Relaxed surfaces of AlCu12 (Im-3)

Miller indices refer to the conventional cell with roughly a = 6.8 Å. A slab's termination, or an adsorbate's site, needn't be the most stable one. Unless it was free, the lattice is the bulk crystal's, which may come from another functional.

A (310) slab (5 Al and 60 Cu atoms), relaxed in r2SCAN:
65
Lattice="6.7804 0 0 -3.3902 10.7207 0 0 0 23.7415" pbc="T T F"
Cu 3.39 3.807 7.415
Cu -1.241 7.45 7.359
Cu 1.241 7.45 7.359
Al 3.39 8.687 7.378
Cu 0 0.454 7.494
Cu 2.173 1.576 7.546
Cu 4.608 1.576 7.546
Cu -1.274 5.026 7.746
Cu 1.274 5.026 7.746
Cu 0 2.861 7.762
Cu -1.27 9.844 7.94
Cu 1.27 9.844 7.94
Cu 3.39 6.284 8.017
Cu 0 6.732 9.306
Cu 2.127 3.137 9.367
Cu 4.654 3.137 9.367
Cu -2.159 7.954 9.625
Cu 2.159 7.954 9.625
Cu 3.39 10.123 9.598
Al 0 4.328 9.726
Cu 2.137 0.662 9.847
Cu 4.643 0.662 9.847
Cu 0 9.129 9.975
Cu 0 1.886 10.119
Cu 2.148 5.531 10.114
Cu 4.632 5.531 10.114
Cu 3.39 2.417 11.375
Cu 0 5.904 11.619
Cu -2.127 9.508 11.571
Cu 2.127 9.508 11.571
Cu 1.255 3.624 11.72
Cu 5.525 3.624 11.72
Al 3.39 0 11.871
Cu -2.135 7.097 12.021
Cu 2.135 7.097 12.021
Cu 3.39 4.817 12.122
Cu 1.263 1.213 12.17
Cu 5.517 1.213 12.17
Cu 0 8.303 12.366
Cu -1.242 5.189 13.628
Cu 1.242 5.189 13.628
Cu 3.39 8.834 13.623
Cu 3.39 1.592 13.766
Cu -1.253 10.059 13.895
Cu 1.253 10.059 13.895
Al 3.39 6.393 14.015
Cu 0 0.598 14.143
Cu 1.231 2.767 14.117
Cu 5.549 2.767 14.117
Cu 3.39 3.989 14.435
Cu -1.264 7.583 14.375
Cu 1.264 7.583 14.375
Cu 0 4.437 15.725
Cu 2.12 0.876 15.801
Cu 4.66 0.876 15.801
Cu 2.116 5.694 15.995
Cu 4.664 5.694 15.995
Cu 3.39 7.86 15.98
Cu -1.217 9.145 16.195
Cu 1.217 9.145 16.195
Cu 3.39 10.267 16.248
Cu 0 6.914 16.326
Al 0 2.034 16.364
Cu 2.149 3.271 16.383
Cu 4.631 3.271 16.383

A (100) slab (4 Al and 48 Cu atoms), relaxed in r2SCAN with the first 17 atoms held:
52
Lattice="6.7804 0 0 0 6.7804 0 0 0 26.4494" pbc="T T F"
Cu 0 1.251 11.717
Cu 1.257 3.39 11.712
Cu 5.524 3.39 11.712
Cu 0 5.529 11.717
Cu 2.133 0 12.599
Cu 4.647 0 12.599
Cu 3.39 2.139 12.594
Cu 3.39 4.642 12.594
Al 0 0 13.85
Cu 1.251 2.133 13.85
Cu 5.529 2.133 13.85
Cu 1.251 4.647 13.85
Cu 5.529 4.647 13.85
Cu 2.133 0 15.102
Cu 4.647 0 15.102
Cu 3.39 2.139 15.107
Cu 3.39 4.642 15.107
Al 0 0 6.898
Cu 1.222 2.134 7.193
Cu 5.558 2.134 7.193
Cu 1.222 4.646 7.193
Cu 5.558 4.646 7.193
Cu 2.127 0 8.235
Cu 4.653 0 8.235
Cu 3.39 2.138 8.322
Cu 3.39 4.642 8.322
Cu 0 1.218 9.205
Cu 0 5.562 9.205
Cu 1.26 3.39 9.262
Cu 5.521 3.39 9.262
Cu 2.138 1.243 10.443
Cu 4.643 1.243 10.443
Cu 2.138 5.537 10.443
Cu 4.643 5.537 10.443
Al 3.39 3.39 10.466
Cu 0 1.255 15.957
Cu 1.254 3.39 15.988
Cu 5.526 3.39 15.988
Cu 0 5.525 15.957
Cu 2.106 1.275 17.222
Cu 4.674 1.275 17.222
Al 3.39 3.39 17.221
Cu 2.106 5.505 17.222
Cu 4.674 5.505 17.222
Cu 0 1.229 18.504
Cu 1.265 3.39 18.524
Cu 5.516 3.39 18.524
Cu 0 5.552 18.504
Cu 2.099 0 19.276
Cu 4.681 0 19.276
Cu 3.39 2.105 19.26
Cu 3.39 4.675 19.26

A (110) slab (3 Al and 36 Cu atoms), relaxed in r2SCAN with the first 13 atoms held:
39
Lattice="5.872 0 0 -1.9573 5.5361 0 0 0 27.6385" pbc="T T F"
Cu -0.509 1.893 11.864
Cu 1.96 5.385 11.864
Cu 1.954 1.231 12.488
Cu 3.405 3.283 12.488
Cu -0.003 4.154 12.749
Al 0 0 13.373
Cu 3.918 1.382 13.997
Cu 0.509 2.253 14.258
Cu 1.96 4.305 14.258
Cu 1.954 0.151 14.882
Cu 4.424 3.643 14.882
Cu 5.363 0.36 15.766
Cu 2.467 2.408 15.774
Cu -0.056 2.647 7.203
Cu 1.401 4.707 7.203
Cu 1.379 0.519 7.69
Cu 3.885 4.063 7.69
Cu 3.92 1.381 7.984
Al 1.993 2.743 8.439
Cu -0.009 4.159 9.207
Cu 0.019 1.539 9.476
Cu 2.47 5.006 9.476
Cu 2.459 0.893 10.084
Cu 3.892 2.92 10.084
Cu 1.452 3.125 10.923
Cu -1.443 5.173 10.99
Cu -0.003 2.619 16.669
Cu 1.444 4.666 16.669
Cu 1.432 0.527 17.273
Cu 3.895 4.01 17.273
Cu 3.922 1.379 17.58
Al 1.958 2.767 18.156
Cu 0.011 4.144 18.777
Cu -0.015 1.561 19.118
Cu 2.438 5.03 19.118
Cu 2.453 0.885 19.661
Cu 3.898 2.929 19.661
Cu -1.419 5.156 20.425
Cu 1.471 3.112 20.46

A (111) slab (6 Al and 72 Cu atoms), relaxed in r2SCAN with the first 26 atoms held:
78
Lattice="9.5889 0 0 4.7944 8.3042 0 0 0 24.9452" pbc="T T F"
Cu 5.679 0.515 10.985
Cu 2.401 3.128 10.985
Cu 6.303 4.661 10.985
Cu 8.08 0.151 11.491
Cu 0.885 1.231 11.491
Al 4.794 2.768 11.494
Cu 8.704 4.305 11.497
Cu 11.097 5.385 11.497
Cu 5.418 6.922 11.491
Cu 8.965 6.918 11.497
Cu 3.286 0.875 12.003
Cu 7.188 2.408 12.003
Cu 3.91 5.021 12.003
Cu 10.474 3.283 12.942
Cu 7.195 5.896 12.942
Cu 11.097 7.429 12.942
Cu 5.418 1.386 13.448
Cu 3.286 2.919 13.448
Cu 5.679 3.999 13.448
Cu 8.965 1.382 13.454
Al 9.589 5.536 13.451
Cu 13.498 7.073 13.454
Cu 6.303 8.153 13.454
Cu 8.08 3.643 13.961
Cu 11.982 5.176 13.961
Cu 8.704 7.789 13.961
Cu 10.488 3.262 7.248
Cu 7.17 5.894 7.248
Cu 11.108 7.452 7.248
Al 9.589 5.536 7.348
Cu 8.954 1.343 7.616
Cu 5.497 1.477 7.605
Cu 3.325 2.805 7.605
Cu 5.561 4.022 7.605
Cu 13.538 7.083 7.616
Cu 6.275 8.183 7.616
Cu 8.036 3.634 7.96
Cu 12.013 5.142 7.96
Cu 8.718 7.832 7.96
Cu 7.204 0.4 9.075
Cu 1.538 1.865 9.075
Cu 5.641 6.039 9.075
Al 0 0 9.549
Cu 3.951 1.485 9.529
Cu 6.327 2.679 9.529
Cu 4.105 4.14 9.529
Cu 10.238 4.206 9.509
Cu 8.112 5.639 9.509
Cu 10.417 6.763 9.509
Cu 8.717 2.297 10.015
Cu 12.83 6.401 10.015
Cu 7.219 7.911 10.015
Cu 7.164 0.394 14.93
Cu 1.553 1.903 14.93
Cu 5.666 6.008 14.93
Al 0 0 15.396
Cu 3.967 1.541 15.436
Cu 6.271 2.665 15.436
Cu 4.146 4.098 15.436
Cu 10.278 4.164 15.416
Cu 8.056 5.625 15.416
Cu 10.432 6.819 15.416
Cu 8.743 2.265 15.871
Cu 12.845 6.439 15.871
Cu 7.179 7.905 15.871
Cu 5.665 0.472 16.985
Cu 2.371 3.162 16.985
Cu 6.347 4.67 16.985
Cu 8.108 0.122 17.329
Cu 0.846 1.221 17.329
Cu 8.822 4.282 17.34
Cu 11.058 5.499 17.34
Cu 8.886 6.827 17.34
Cu 5.43 6.961 17.329
Al 4.794 2.768 17.597
Cu 3.275 0.852 17.697
Cu 7.213 2.41 17.697
Cu 3.895 5.042 17.697

A (321) slab (6 Al and 72 Cu atoms), relaxed in r2SCAN:
78
Lattice="5.872 0 0 -1.9573 14.6473 0 0 0 24.3468" pbc="T T F"
Cu 2.004 13.72 7.269
Cu 1.974 0.484 7.443
Cu 2.426 2.966 7.432
Cu 1.457 5.443 7.49
Al -0.061 9.419 7.462
Cu -0.505 6.976 7.629
Cu 1.868 7.888 7.588
Cu 3.889 10.941 7.766
Cu 0.469 11.827 7.774
Cu 5.389 1.047 7.943
Cu -1.492 13.326 7.881
Cu 0.016 3.495 8.095
Cu 3.904 4.998 8.144
Cu 3.894 8.571 8.792
Cu 1.902 10.04 8.898
Cu 2.5 12.391 9.181
Cu 3.475 0.282 9.309
Cu 3.961 2.674 9.332
Cu 1.404 1.749 9.397
Al 1.97 4.168 9.461
Cu 2.509 6.588 9.536
Cu -0.032 5.648 9.575
Cu 0.486 8.14 9.661
Cu -0.539 10.533 9.714
Cu 0.022 12.975 9.909
Cu 3.928 14.439 10.052
Cu 0.017 3.319 10.752
Cu 3.905 4.814 10.848
Cu 4.425 7.271 10.902
Cu 3.38 9.674 10.969
Cu 1.426 11.167 11.107
Cu 3.945 12.072 11.19
Al 1.985 13.565 11.308
Cu 1.985 0.436 11.42
Cu 4.457 1.348 11.403
Cu 2.473 2.858 11.473
Cu 1.425 5.331 11.561
Cu 1.934 7.748 11.67
Cu -0.04 9.276 11.796
Cu 0.04 12.695 12.55
Cu 3.938 14.223 12.677
Cu 0.533 1.993 12.785
Cu -0.516 4.466 12.874
Cu 3.372 5.976 12.944
Cu -0.027 6.888 12.927
Al 3.887 8.406 13.039
Cu 1.927 9.899 13.157
Cu -1.426 10.804 13.24
Cu 3.404 0.052 13.445
Cu 2.492 12.297 13.378
Cu 3.924 2.509 13.499
Cu 1.94 4.005 13.595
Cu 1.944 7.532 14.295
Cu -0.022 8.996 14.438
Cu 0.539 11.438 14.633
Cu -0.486 13.831 14.686
Cu 5.32 0.736 14.811
Cu 1.989 1.676 14.772
Al -0.012 3.155 14.886
Cu 3.868 4.65 15.015
Cu 0.554 5.575 14.95
Cu 4.355 7.042 15.038
Cu 3.372 9.58 15.166
Cu 3.97 11.931 15.448
Cu 1.978 13.4 15.555
Cu 3.925 2.326 16.203
Cu 1.942 3.829 16.252
Cu 2.44 6.276 16.403
Cu 1.492 8.644 16.466
Cu -0.469 10.144 16.573
Cu 1.983 11.03 16.581
Cu 2.462 0.348 16.718
Cu -1.868 14.083 16.759
Cu 0.5 1.881 16.857
Cu -0.469 4.357 16.915
Cu -0.017 6.84 16.904
Al 0.061 12.552 16.885
Cu 3.868 8.251 17.078
